Relaxed structures from a DFT study of interstitial O in a stack of amorphous HfO2 between TaN(001) electrodes with 4.8 more O per nm²

They can include metastable forms and reference structures, such as a clean host or a free molecule. Learned potentials proposed many of the starting structures, and made any amorphous part.

A periodic cell (Hf57N65O127Ta65), relaxed in r2SCAN:
314
Lattice="11.2093 0 0 0 11.2093 0 -0.2153 0.2225 28.7962" pbc="T T T"
Ta 10.763 0.139 0.029
Ta 7.107 6.272 0.041
Ta 3.66 1.135 0.056
N 5.829 1.317 0.057
Ta 7.879 1.899 0.083
Ta 1.053 2.757 0.123
Ta 5.521 3.575 0.086
Ta 9.725 4.268 0.138
Ta 1.949 9.75 0.089
N 4.137 10.156 0.121
N 8.356 10.794 0.108
N 3.268 3.231 0.184
N 0.591 4.875 0.232
N 5.032 5.717 0.169
N 9.261 6.578 0.237
N 6.832 8.355 0.201
N 11.03 9.222 0.18
N 2.33 7.62 0.256
N 2.846 5.417 1.556
N 0.197 7.041 2.021
N 6.199 10.385 2.032
Ta 1.603 0.519 2.079
N 3.694 1.264 2.149
Ta 10.258 2.359 2.086
Ta 7.602 3.914 2.062
N 4.556 7.981 2.107
N 8.958 8.758 2.079
N 10.572 0.11 2.342
Ta 5.89 1.339 2.323
N 8.105 1.753 2.278
Ta 3.18 3.462 2.313
N 5.409 3.565 2.315
N 7.045 6.073 2.255
N 2.039 9.517 2.279
Ta 4.07 10.242 2.266
Ta 8.304 10.781 2.267
N 1.155 2.757 2.393
N 9.789 4.482 2.429
Ta 0.844 4.998 2.36
Ta 4.835 5.738 2.388
Ta 9.202 6.64 2.379
Ta 2.414 7.333 2.364
Ta 6.791 8.31 2.357
Ta 11.125 9.175 2.371
N 1.604 0.623 4.293
Ta 3.742 0.895 4.27
N 10.098 2.205 4.303
N 7.509 3.993 4.331
Ta 0.327 7.078 4.292
Ta 4.538 7.782 4.337
Ta 7.911 1.789 4.447
Ta 7.261 6.253 4.433
Ta 8.759 8.626 4.393
Ta 6.336 10.613 4.357
N 8.562 10.851 4.408
N 3.17 3.078 4.521
Ta 5.253 3.708 4.506
Ta 2.86 5.343 4.528
Ta 1.836 9.69 4.465
N 4.121 9.988 4.535
Ta 10.698 0.122 4.616
N 5.746 1.561 4.587
Ta 1.029 2.689 4.632
N 0.651 4.907 4.582
N 9.466 6.529 4.567
N 2.417 7.571 4.627
N 6.589 8.418 4.631
N 10.885 9.13 4.583
Ta 9.711 4.382 4.677
N 5.082 5.797 4.696
N 3.54 0.952 6.496
N 6.27 10.606 6.542
Ta 1.401 0.689 6.596
N 7.91 1.797 6.619
Ta 10.111 2.425 6.612
Ta 7.755 4.006 6.583
N 0.266 7.039 6.64
N 4.459 7.931 6.599
N 8.808 8.763 6.633
N 1.999 9.761 6.622
Ta 8.42 10.802 6.591
Ta 3.389 3.121 6.73
N 5.58 3.695 6.664
Ta 0.616 4.756 6.724
N 2.779 5.347 6.746
N 7.164 6.2 6.657
Ta 9.322 6.774 6.732
Ta 5.64 1.51 6.803
Ta 11.035 9.276 6.763
Ta 4.178 10.108 6.847
N 10.468 0.238 6.916
N 1.125 2.762 6.936
Ta 2.339 7.609 6.864
Ta 6.565 8.39 6.858
N 9.768 4.614 7.033
Ta 4.98 5.784 6.978
N 1.573 0.534 8.734
N 10.132 2.345 8.73
N 8.375 10.841 8.712
Ta 3.78 0.972 8.824
Ta 8.047 2.115 8.767
N 7.616 4.117 8.783
N 0.659 5.069 8.845
Ta 6.306 10.359 8.803
N 3.097 3.056 8.862
Ta 5.265 3.654 8.901
Ta 7.173 6.176 8.891
N 9.289 6.801 8.859
Ta 4.579 7.845 8.938
Ta 1.976 9.555 8.885
N 5.959 1.466 8.978
Ta 2.847 5.219 8.986
Ta 0.372 7.256 8.959
N 2.514 7.365 9.033
N 10.886 9.22 8.996
N 6.86 8.306 9.061
N 4.11 9.98 9.071
Ta 10.366 11.17 9.111
Ta 9.877 4.483 9.328
N 4.984 5.748 9.281
Ta 0.917 2.412 9.456
Ta 8.782 8.736 9.7
O 11.105 0.926 10.636
O 7.973 2.193 10.769
O 10.986 3.519 10.818
O 6.214 10.558 10.801
O 4.028 0.819 10.903
O 5.155 3.499 10.873
O 2.636 4.934 10.928
O 7.162 5.879 10.874
O 9.38 10.281 10.912
O 0.658 7.147 11
O 2.197 9.645 10.955
O 9.708 5.418 11.056
O 4.663 7.882 11.057
O 1.871 2.202 11.153
Hf 6.021 1.364 11.328
O 8.451 8.081 11.455
Hf 5.264 5.94 11.552
Hf 4.244 9.953 11.572
Hf 0.645 5.229 11.917
Hf 3.376 3.133 12.225
Hf 0.821 0.88 12.458
Hf 8.581 6.252 12.523
Hf 1.338 8.51 12.489
Hf 8.811 2.635 12.579
O 0.182 10.18 12.678
Hf 9.326 9.571 12.806
O 7.446 1.234 12.929
O 5.102 2.351 12.995
O 7.808 4.321 13.006
O 4.289 4.925 13.032
O 5.225 10.941 13.039
O 6.465 6.661 13.056
O 10.319 7.861 13.137
O 1.812 4.074 13.229
O 10.543 1.86 13.309
O 1.594 6.572 13.34
O 3.191 9.149 13.252
O 2.516 1.391 13.428
O 10.463 5.332 13.461
O 7.688 8.955 14.108
Hf 5.859 1.073 14.3
O 9.355 10.849 14.397
Hf 2.962 5.25 14.561
O 8.63 2.706 14.746
O 4.246 6.986 14.686
O 8.37 6.27 14.799
Hf 11.084 6.769 14.801
Hf 6.294 7.559 14.814
O 1.201 8.605 14.778
Hf 7.429 4.318 15.049
O 0.64 0.339 15.106
O 3.233 3.267 15.219
Hf 3.279 8.604 15.329
Hf 9.995 1.37 15.402
Hf 2.397 1.305 15.45
O 4.351 0.738 15.634
O 7.024 0.206 15.737
O 5.174 9.274 15.667
O 6.036 3.062 15.769
O 10.035 8.383 15.763
O 1.634 6.25 15.869
Hf 8.304 9.801 15.904
O 0.105 2.731 16.14
O 6.294 5.888 16.115
Hf 0.36 9.767 16.175
O 10.476 5.718 16.527
O 2.487 10.29 16.522
O 7.338 8.093 16.615
O 3.756 5.184 16.812
O 9.886 10.845 16.829
O 8.376 4.34 16.946
Hf 8.596 6.495 16.915
Hf 4.31 3.247 16.978
Hf 5.467 10.812 17.047
O 2.697 1.989 17.344
O 3.536 7.704 17.265
O 9.03 1.891 17.458
Hf 10.494 3.891 17.494
O 5.445 1.651 17.847
Hf 2.134 6.262 17.861
Hf 5.239 6.461 17.857
O 0.845 8.812 17.905
O 7.229 10.22 17.876
O 0.786 0.508 18.227
Hf 7.273 2.766 18.166
O 9.397 7.854 18.194
O 1.277 4.343 18.308
O 5.754 4.277 18.427
Hf 10.041 0.481 18.742
O 7.327 6.369 18.672
Hf 2.295 10.282 18.73
O 4.443 10.652 18.792
Hf 1.685 2.324 19.07
O 10.833 2.543 19.149
O 9.989 5.413 19.06
O 5.619 8.144 19.113
Hf 7.661 8.6 19.063
O 3.753 5.955 19.21
O 3.645 3.101 19.295
O 9.351 9.924 19.525
O 1.016 6.78 19.579
Hf 10.819 8.369 19.601
O 6.833 1.416 19.735
O 8.319 3.578 19.651
Hf 4.717 1.322 19.838
O 2.684 0.794 20.024
O 0.722 10.027 20.109
O 2.955 9.005 20.168
Hf 4.614 4.527 20.372
O 10.35 5.057 20.428
Hf 8.2 5.473 20.379
O 9.22 1.151 20.476
O 8.719 7.455 20.654
Hf 4.86 9.079 20.823
Hf 9.975 2.898 21.039
O 7.076 9.428 21.003
Hf 1.296 5.458 21.127
Hf 7.505 0.327 21.32
O 1.042 3.202 21.26
O 6.374 5.036 21.286
O 5.325 11.28 21.386
O 5.024 2.767 21.452
O 3.201 5.002 21.715
O 10.947 8.432 21.774
O 4.853 7.424 21.856
Hf 1.708 9.524 21.868
O 1.986 7.208 22.146
O 8.629 4.215 22.16
Hf 8.698 8.602 22.376
O 3.618 9.9 22.436
O 8.986 10.608 22.442
O 0.911 11.249 22.618
O 7.295 1.716 22.694
O 10.418 1.915 22.7
O 0.168 5.368 22.73
Hf 6.397 3.541 22.841
Hf 3.826 6.434 23.21
O 9.389 6.879 23.182
Hf 4.46 0.27 23.343
Hf 1.108 2.361 23.294
Hf 0.354 7.368 23.529
Hf 10.432 11.106 23.746
O 2.867 1.394 23.931
O 4.9 4.741 23.905
Hf 9.471 4.901 23.888
O 7.465 8.428 24.016
O 1.52 9.017 24.043
O 6.274 10.844 24.001
O 10.101 9.051 24.227
O 5.339 2.147 24.312
O 2.169 3.81 24.323
O 7.633 3.483 24.565
O 10.82 3.554 24.638
O 2.2 6.605 24.624
O 4.603 7.942 24.553
O 9.09 0.998 24.815
O 0.531 1.129 24.987
Hf 7.152 1.337 25.043
O 8.112 5.844 25.016
O 3.794 10.429 25.039
O 10.733 6.256 25.089
Hf 8.982 7.662 25.334
Hf 6.112 9.285 25.313
Hf 3.963 3.406 25.369
Hf 2.887 8.432 25.523
Hf 1.031 4.886 25.694
Hf 2.281 0.392 25.792
Hf 10.094 2.255 26.298
Hf 7.399 4.506 26.417
O 7.87 8.96 26.532
O 6.374 11.175 26.508
O 2.91 4.714 26.585
O 3.427 1.721 26.677
O 7.848 2.245 26.788
O 5.425 3.793 26.767
O 9.437 4.333 26.82
O 1.929 9.849 26.801
O 0.68 3.196 26.899
O 10.35 0.343 26.955
O 6.806 6.412 26.97
O 1.064 6.497 27.089
O 3.542 7.243 27.08
O 10.06 7.998 27.062
O 5.101 9.121 27.083
Ta 2.651 5.833 28.277
Ta 6.019 10.582 28.349
Ta 8.73 8.916 28.386
N 1.393 0.917 28.552
N 9.845 2.393 28.64
N 7.377 4.327 28.633
Ta -0.012 7.272 28.602
Ta 4.38 8.118 28.698

A periodic cell (Hf57N65O127Ta65), relaxed in r2SCAN:
314
Lattice="11.2093 0 0 0 11.2093 0 -0.2153 0.2225 28.7962" pbc="T T T"
Ta 10.794 0.142 0.014
Ta 3.632 1.14 0.008
Ta 7.241 6.249 0.02
N 5.859 1.359 0.067
Ta 7.908 1.933 0.065
Ta 1.116 2.8 0.09
N 3.309 3.27 0.133
Ta 5.528 3.634 0.05
N 5.119 5.771 0.122
Ta 2.008 9.776 0.07
N 4.172 10.19 0.106
N 8.381 10.811 0.101
Ta 9.729 4.3 0.156
N 6.882 8.351 0.185
N 11.065 9.226 0.192
N 0.632 4.912 0.253
N 9.349 6.623 0.277
N 2.354 7.637 0.255
N 2.908 5.427 1.525
N 6.233 10.415 2.026
Ta 1.662 0.564 2.061
N 3.761 1.288 2.126
Ta 10.282 2.417 2.126
Ta 7.694 3.963 2.066
N 0.265 7.062 2.077
N 4.606 8.001 2.088
N 9.003 8.783 2.129
N 8.148 1.774 2.25
N 7.108 6.11 2.231
N 10.617 0.152 2.32
Ta 5.943 1.373 2.32
Ta 3.239 3.47 2.293
N 5.482 3.595 2.271
Ta 6.842 8.34 2.335
N 2.072 9.538 2.263
Ta 4.096 10.267 2.265
Ta 8.345 10.797 2.266
N 1.205 2.78 2.359
Ta 0.911 5.013 2.362
Ta 4.891 5.764 2.358
Ta 9.274 6.667 2.398
Ta 2.47 7.33 2.363
Ta 11.159 9.207 2.399
N 9.87 4.534 2.463
N 1.669 0.672 4.273
Ta 3.796 0.936 4.263
N 10.099 2.184 4.32
N 7.575 4.031 4.337
Ta 0.309 7.161 4.342
Ta 4.585 7.808 4.323
Ta 6.348 10.638 4.33
Ta 7.913 1.813 4.413
Ta 7.291 6.316 4.407
Ta 8.811 8.661 4.417
Ta 1.861 9.726 4.439
N 8.585 10.883 4.419
N 3.21 3.106 4.529
Ta 5.311 3.725 4.45
Ta 2.903 5.346 4.511
N 4.139 10.005 4.521
Ta 10.762 0.146 4.567
N 5.779 1.582 4.6
Ta 1.034 2.731 4.58
N 0.7 4.967 4.568
N 9.482 6.52 4.592
N 2.442 7.588 4.57
N 6.624 8.462 4.608
Ta 9.792 4.361 4.675
N 5.125 5.812 4.656
N 10.91 9.202 4.676
N 3.595 0.996 6.51
N 6.278 10.632 6.528
Ta 1.445 0.676 6.573
N 7.964 1.795 6.615
Ta 10.144 2.421 6.632
N 5.637 3.692 6.61
Ta 7.803 3.989 6.59
N 7.19 6.202 6.626
N 4.494 7.913 6.621
N 2.068 9.771 6.644
Ta 8.389 10.805 6.604
Ta 3.441 3.172 6.744
Ta 0.634 4.758 6.704
N 2.815 5.372 6.744
Ta 9.289 6.8 6.736
N 0.285 7.001 6.688
Ta 2.362 7.641 6.747
N 8.866 8.798 6.662
Ta 5.7 1.551 6.829
Ta 6.619 8.411 6.833
Ta 4.223 10.119 6.825
N 10.499 0.19 6.871
N 1.178 2.759 6.854
Ta 5.032 5.733 6.932
Ta 11.141 9.208 6.918
N 9.795 4.62 7.005
N 1.575 0.593 8.742
N 10.139 2.364 8.736
N 8.406 10.872 8.718
Ta 3.816 0.946 8.84
Ta 8.028 2.119 8.796
N 7.639 4.131 8.789
N 2.462 7.423 8.839
Ta 6.307 10.364 8.804
N 3.101 3.095 8.857
Ta 5.306 3.685 8.907
N 0.695 4.967 8.861
Ta 7.126 6.186 8.883
N 9.295 6.776 8.857
Ta 4.647 7.957 8.929
Ta 1.868 9.653 8.925
N 5.964 1.461 9.017
Ta 2.82 5.216 9.033
Ta 0.306 7.264 8.982
N 6.888 8.319 9.047
N 4.058 10.01 9.021
N 10.835 9.202 9.132
Ta 10.433 11.183 9.111
N 4.908 5.811 9.193
Ta 9.871 4.521 9.358
Ta 0.952 2.5 9.498
Ta 8.771 8.78 9.78
O -0.081 0.974 10.646
O 7.93 2.188 10.798
O 10.992 3.555 10.844
O 6.185 10.439 10.797
O 4.044 0.812 10.921
O 5.066 3.649 10.88
O 2.693 5.122 10.929
O 7.086 5.868 10.854
O 2.176 9.649 10.942
O 9.657 5.431 11.047
O 0.64 7.153 10.983
O 4.631 7.903 11.02
O 9.33 10.305 10.968
O 1.916 2.292 11.162
Hf 6.067 1.195 11.369
Hf 5.182 5.903 11.542
O 8.419 8.075 11.486
Hf 4.218 9.948 11.679
Hf 0.629 5.248 11.963
Hf 3.476 3.066 12.348
Hf 0.775 0.969 12.483
Hf 1.276 8.562 12.497
Hf 8.756 2.526 12.637
Hf 8.514 6.226 12.553
O 0.18 10.285 12.67
O 7.582 0.895 12.853
Hf 9.267 9.62 12.901
O 5.313 2.343 12.973
O 7.867 4.279 13.042
O 6.415 6.623 13.032
O 5.273 11.004 13.037
O 4.294 4.875 13.073
O 10.334 7.951 13.137
O 1.81 4.069 13.207
O 1.582 6.594 13.338
O 3.149 9.141 13.264
O 2.568 1.299 13.357
O 10.492 1.897 13.384
O 10.437 5.401 13.428
O 7.694 8.931 14.168
Hf 6.118 1.132 14.379
Hf 2.961 5.225 14.582
O 4.194 6.938 14.609
O 9.536 10.682 14.619
O 8.316 2.44 14.719
O 1.121 8.694 14.726
O 8.287 6.248 14.804
Hf -0.11 6.796 14.798
Hf 6.258 7.522 14.816
O 3.354 3.181 15.056
Hf 7.373 4.354 15.087
O 0.637 0.486 15.208
Hf 2.55 1.157 15.369
Hf 3.15 8.429 15.381
O 4.487 0.653 15.553
Hf 9.897 1.4 15.575
O 5.08 9.149 15.675
O 6.041 2.962 15.794
O 10.011 8.259 15.816
O 7.056 11.228 15.768
O 1.72 6.483 15.854
O 6.085 5.773 16.012
Hf 8.335 9.639 16.08
Hf 0.307 9.853 16.136
O 10.994 2.881 16.211
O 10.543 5.649 16.398
O 2.482 10.289 16.458
O 7.245 7.952 16.624
O 3.594 5.104 16.779
Hf 4.322 3.234 16.931
O 8.317 4.298 16.873
Hf 8.777 6.525 17.02
Hf 5.419 10.683 17.006
O 9.857 10.76 17.013
O 2.652 2.036 17.184
O 3.534 7.667 17.299
O 8.931 1.76 17.532
Hf 10.321 3.972 17.73
O 5.415 1.58 17.836
Hf 5.248 6.427 17.842
Hf 2.083 6.259 17.908
O 0.806 8.804 17.863
O 7.142 10.144 17.943
O 0.802 0.521 18.099
O 9.274 8.174 18.131
Hf 7.244 2.709 18.153
O 5.717 4.265 18.362
O 1.184 4.373 18.374
O 9.683 5.704 18.721
O 7.258 6.413 18.689
Hf 2.225 10.29 18.66
O 4.353 10.624 18.751
Hf 10.106 0.354 18.911
Hf 1.677 2.321 18.926
O 5.51 8.142 19.124
O 10.86 2.453 19.203
O 3.627 3.073 19.198
O 3.718 5.933 19.168
Hf 7.536 8.573 19.176
O 8.52 3.595 19.478
O 0.915 6.778 19.642
Hf 10.718 8.354 19.591
Hf 4.669 1.301 19.795
O 6.77 1.548 19.811
O 9.19 9.939 19.764
O 2.611 0.806 19.963
O 0.53 10.132 20
O 2.799 9.036 20.148
Hf 8.321 5.454 20.29
Hf 4.542 4.5 20.354
O 9.157 1.16 20.513
O 8.751 7.471 20.647
Hf 4.74 9.084 20.795
Hf 10.006 2.902 21.048
O 6.331 4.974 21.137
O 6.98 9.369 21.096
O 10.271 5.007 21.158
Hf 1.164 5.47 21.234
Hf 7.485 0.288 21.293
O 1.03 3.229 21.323
O 5.274 11.222 21.313
O 4.878 2.736 21.454
O 3.13 5.062 21.685
O 4.8 7.432 21.828
O 10.933 8.52 21.809
Hf 1.61 9.591 21.814
O 8.361 4.025 22.187
O 1.939 7.326 22.193
Hf 8.676 8.621 22.394
O 3.526 9.896 22.411
O 8.905 10.624 22.534
O 0.742 11.283 22.556
O 7.129 1.618 22.71
O 10.363 1.995 22.748
Hf 6.356 3.513 22.757
O 0.513 5.429 23.136
O 9.48 6.918 23.134
Hf 1.104 2.264 23.227
Hf 3.775 6.467 23.167
Hf 4.486 0.252 23.284
Hf 9.666 4.944 23.494
Hf 0.37 7.526 23.649
O 2.759 1.166 23.782
Hf 10.369 11.064 23.839
O 4.837 4.743 23.871
O 7.451 8.287 24.04
O 6.293 10.778 23.981
O 1.491 9.183 24.143
O 10.027 9.044 24.3
O 5.148 2.017 24.359
O 2.176 3.642 24.366
O 4.638 7.932 24.541
O 7.276 3.337 24.62
O 10.718 3.618 24.675
O 2.225 6.71 24.668
O 9.05 1.027 24.828
O 8.227 5.585 24.782
O 0.501 1.136 25.003
Hf 7.086 1.316 25.015
O 3.879 10.41 25.038
O 10.703 6.357 25.152
Hf 6.121 9.263 25.284
Hf 4.002 3.469 25.356
Hf 8.894 7.462 25.371
Hf 1.007 4.929 25.549
Hf 2.951 8.478 25.527
Hf 2.304 0.372 25.692
Hf 10.108 2.296 26.273
Hf 7.487 4.447 26.315
O 2.878 4.761 26.544
O 7.907 9.028 26.506
O 6.342 11.2 26.525
O 3.383 1.706 26.656
O 7.897 2.259 26.799
O 5.438 3.876 26.794
O 1.974 9.877 26.813
O 0.676 3.262 26.899
O 9.451 4.345 26.891
O 7.256 6.472 26.882
O 10.326 0.358 26.962
O 1.05 6.501 27.09
O 3.55 7.257 27.082
O 10.046 8.004 27.069
O 5.134 9.094 27.081
Ta 2.635 5.839 28.232
Ta 8.706 8.976 28.321
Ta 6.04 10.606 28.341
N 1.374 0.931 28.548
N 7.387 4.324 28.622
Ta 0.003 7.309 28.568
N 9.893 2.403 28.7
Ta 4.416 8.123 28.688

A periodic cell (Hf57N65O126Ta65), relaxed in r2SCAN:
313
Lattice="11.2093 0 0 0 11.2093 0 -0.2153 0.2225 28.7962" pbc="T T T"
Ta 10.762 0.139 0.027
Ta 3.633 1.137 0.045
N 5.822 1.328 0.063
Ta 7.871 1.91 0.084
Ta 1.059 2.768 0.121
Ta 5.513 3.59 0.08
Ta 9.715 4.283 0.146
Ta 7.13 6.282 0.053
Ta 1.961 9.761 0.079
N 4.138 10.166 0.119
N 8.351 10.801 0.111
N 3.272 3.239 0.177
N 0.596 4.891 0.235
N 5.043 5.732 0.167
N 9.278 6.596 0.248
N 6.83 8.363 0.205
N 11.033 9.223 0.189
N 2.329 7.632 0.257
N 2.857 5.424 1.551
N 0.215 7.051 2.042
N 6.208 10.393 2.038
Ta 1.615 0.545 2.061
N 3.707 1.271 2.144
Ta 10.264 2.38 2.095
Ta 7.623 3.922 2.066
N 4.564 7.985 2.1
N 8.962 8.772 2.097
N 10.579 0.132 2.332
Ta 5.895 1.353 2.325
N 8.116 1.758 2.27
Ta 3.194 3.467 2.311
N 5.425 3.574 2.309
N 7.059 6.073 2.259
N 2.043 9.534 2.265
Ta 4.078 10.249 2.271
Ta 8.311 10.787 2.274
N 1.167 2.769 2.387
N 9.808 4.502 2.439
Ta 0.863 5.002 2.362
Ta 4.848 5.743 2.385
Ta 9.221 6.659 2.387
Ta 2.43 7.333 2.366
Ta 6.798 8.312 2.36
Ta 11.126 9.192 2.391
N 1.629 0.648 4.27
Ta 3.755 0.902 4.266
N 10.089 2.199 4.309
N 7.528 4.003 4.337
Ta 0.294 7.125 4.314
Ta 4.555 7.793 4.329
Ta 7.898 1.792 4.429
Ta 7.255 6.276 4.423
Ta 8.78 8.658 4.404
Ta 6.339 10.616 4.357
N 8.572 10.876 4.42
N 3.184 3.088 4.521
Ta 5.278 3.713 4.508
Ta 2.865 5.347 4.521
Ta 1.836 9.703 4.452
N 4.122 9.992 4.533
Ta 10.731 0.138 4.588
N 5.748 1.563 4.595
Ta 1.026 2.715 4.613
N 0.658 4.943 4.579
N 9.447 6.533 4.594
N 2.415 7.576 4.599
N 6.608 8.431 4.644
Ta 9.735 4.376 4.679
N 5.085 5.802 4.704
N 10.886 9.173 4.651
N 3.553 0.963 6.497
N 6.262 10.614 6.54
Ta 1.422 0.687 6.579
N 7.928 1.791 6.605
Ta 10.124 2.423 6.614
Ta 7.777 4.002 6.593
N 4.471 7.945 6.601
N 2.024 9.762 6.613
Ta 8.392 10.791 6.6
Ta 3.409 3.128 6.729
N 5.598 3.714 6.671
Ta 0.639 4.763 6.728
N 2.802 5.355 6.741
N 7.182 6.206 6.66
N 0.297 7.016 6.657
N 8.831 8.778 6.656
Ta 5.648 1.527 6.806
Ta 9.331 6.794 6.764
Ta 2.374 7.615 6.811
N 10.479 0.201 6.881
N 1.147 2.761 6.906
Ta 6.574 8.386 6.866
Ta 11.093 9.223 6.878
Ta 4.185 10.118 6.856
N 9.791 4.618 7.021
Ta 4.992 5.791 6.985
N 1.574 0.562 8.733
N 10.154 2.347 8.731
N 8.393 10.848 8.719
Ta 3.789 0.966 8.827
Ta 8.073 2.128 8.756
N 7.641 4.13 8.789
Ta 6.316 10.361 8.799
N 3.109 3.064 8.859
Ta 5.27 3.664 8.904
N 0.688 5.019 8.861
Ta 7.205 6.182 8.902
N 9.308 6.783 8.895
Ta 4.593 7.846 8.93
Ta 1.928 9.598 8.889
N 5.975 1.473 8.974
Ta 2.873 5.215 9
Ta 0.324 7.251 8.965
N 2.481 7.389 8.953
N 6.89 8.317 9.067
N 10.866 9.216 9.096
N 4.094 9.975 9.063
Ta 10.401 11.178 9.094
N 5.012 5.756 9.288
Ta 9.885 4.481 9.351
Ta 0.926 2.452 9.47
Ta 8.801 8.76 9.748
O 11.126 0.934 10.641
O 7.981 2.228 10.762
O 10.978 3.511 10.849
O 6.202 10.55 10.79
O 4.046 0.822 10.919
O 5.16 3.479 10.884
O 2.694 4.979 10.941
O 7.175 5.886 10.891
O 2.178 9.636 10.949
O 0.667 7.14 11.007
O 9.35 10.308 10.956
O 9.742 5.429 11.076
O 4.665 7.877 11.061
O 1.895 2.244 11.157
Hf 6.06 1.354 11.276
O 8.484 8.079 11.494
Hf 5.275 5.938 11.56
Hf 4.223 9.925 11.556
Hf 0.679 5.23 11.937
Hf 3.444 3.088 12.257
Hf 0.819 0.917 12.456
Hf 8.611 6.243 12.536
Hf 1.314 8.507 12.5
Hf 8.82 2.584 12.586
O 0.2 10.22 12.705
O 7.513 1.082 12.848
Hf 9.341 9.598 12.841
O 5.196 2.271 13.015
O 7.86 4.304 12.999
O 4.351 4.882 13.047
O 6.493 6.645 13.085
O 5.243 10.785 13.068
O 1.856 4.057 13.226
O 10.362 7.894 13.19
O 1.619 6.575 13.348
O 3.159 9.14 13.252
O 2.569 1.333 13.382
O 10.56 1.895 13.351
O 10.507 5.343 13.489
O 7.709 8.972 14.138
Hf 5.959 0.906 14.237
O 9.423 10.836 14.457
Hf 2.994 5.228 14.555
O 8.529 2.617 14.717
O 4.259 6.982 14.659
O 8.455 6.263 14.802
Hf 6.299 7.58 14.821
O 1.189 8.597 14.825
Hf 11.088 6.761 14.858
Hf 7.436 4.328 15.033
O 3.344 3.218 15.15
O 0.661 0.452 15.182
Hf 3.276 8.579 15.328
Hf 2.535 1.22 15.394
Hf 9.98 1.422 15.475
O 4.457 0.702 15.612
O 5.18 9.248 15.686
O 7.063 0.179 15.782
O 1.633 6.194 15.85
O 10.03 8.36 15.871
Hf 8.34 9.797 15.941
O 6.146 3.078 15.961
O 6.308 5.906 16.081
Hf 0.381 9.832 16.18
O -0.107 2.886 16.279
O 2.53 10.318 16.48
O 10.535 5.769 16.75
O 7.367 8.108 16.657
O 3.749 5.16 16.77
O 8.409 4.361 16.862
Hf 8.618 6.51 16.903
O 9.895 10.845 16.863
Hf 4.322 3.243 16.974
Hf 5.491 10.781 17.081
O 3.506 7.683 17.244
O 2.658 2.024 17.251
O 8.965 1.82 17.485
Hf 10.378 3.935 17.714
Hf 2.115 6.235 17.849
O 5.41 1.593 17.863
Hf 5.253 6.419 17.86
O 0.854 8.878 17.902
O 7.231 10.215 17.938
Hf 7.23 2.769 18.058
O 0.801 0.485 18.153
O 5.728 4.296 18.416
O 1.257 4.357 18.438
O 9.437 7.643 18.381
O 7.348 6.321 18.648
Hf 2.301 10.297 18.73
Hf 10.057 0.453 18.772
O 4.455 10.613 18.83
Hf 1.692 2.308 18.99
O 5.618 8.096 19.112
Hf 7.654 8.548 19.097
O 10.869 2.446 19.163
O 3.649 3.095 19.238
O 3.741 5.943 19.174
O 8.52 3.728 19.331
O 0.988 6.802 19.515
O 9.353 9.877 19.502
Hf 10.878 8.411 19.598
Hf 4.709 1.338 19.849
O 6.8 1.644 19.795
O 2.677 0.812 19.983
O 0.715 10.115 20.117
O 2.913 8.999 20.165
O 10.324 5.018 20.306
O 9.177 1.198 20.448
Hf 4.545 4.518 20.38
Hf 8.22 5.443 20.398
O 8.496 7.412 20.754
Hf 4.834 9.09 20.794
Hf 10.028 2.957 21.009
Hf 1.11 5.408 21.042
O 7.042 9.482 20.969
O 6.36 4.948 21.237
Hf 7.49 0.382 21.291
O 1.005 3.204 21.271
O 5.317 11.297 21.371
O 4.893 2.755 21.5
O 3.097 5.02 21.655
O 10.896 8.438 21.736
O 4.803 7.422 21.823
Hf 1.691 9.537 21.88
O 8.594 4.178 22.117
O 1.911 7.225 22.118
Hf 8.635 8.621 22.391
O 3.6 9.927 22.41
O 8.938 10.635 22.427
O 0.877 11.259 22.625
O 7.228 1.706 22.715
O 10.391 1.938 22.688
Hf 6.325 3.528 22.843
O 0.132 5.367 22.758
Hf 3.725 6.431 23.14
O 9.367 6.895 23.182
Hf 4.45 0.295 23.33
Hf 1.079 2.36 23.297
Hf 0.313 7.371 23.507
Hf 10.387 11.126 23.733
O 2.833 1.382 23.918
O 4.828 4.74 23.867
Hf 9.447 4.903 23.85
O 7.42 8.422 24.019
O 1.49 9.024 24.028
O 6.246 10.851 24.01
O 10.055 9.069 24.213
O 5.295 2.15 24.335
O 2.13 3.805 24.335
O 4.557 7.946 24.528
O 7.579 3.488 24.556
O 10.774 3.563 24.648
O 2.153 6.608 24.61
O 9.061 1.018 24.814
O 0.501 1.135 24.993
Hf 7.122 1.346 25.046
O 8.09 5.836 24.988
O 3.783 10.431 25.026
O 10.695 6.266 25.092
Hf 8.953 7.658 25.332
Hf 6.062 9.289 25.303
Hf 3.931 3.431 25.373
Hf 2.857 8.421 25.506
Hf 0.99 4.9 25.689
Hf 2.265 0.393 25.775
Hf 10.075 2.264 26.303
Hf 7.393 4.514 26.41
O 7.851 8.982 26.522
O 6.348 11.19 26.515
O 2.877 4.733 26.583
O 3.401 1.728 26.667
O 7.836 2.261 26.79
O 5.406 3.82 26.767
O 9.422 4.347 26.833
O 1.922 9.849 26.794
O 0.659 3.21 26.902
O 10.314 0.347 26.96
O 6.852 6.43 26.976
O 1.041 6.524 27.086
O 3.531 7.249 27.073
O 10.04 8.018 27.056
O 5.097 9.12 27.09
Ta 2.631 5.849 28.273
Ta 8.704 8.939 28.367
Ta 6.015 10.597 28.351
N 1.372 0.92 28.531
N 7.367 4.332 28.638
Ta -0.03 7.294 28.595
N 9.841 2.398 28.655
Ta 4.372 8.12 28.694
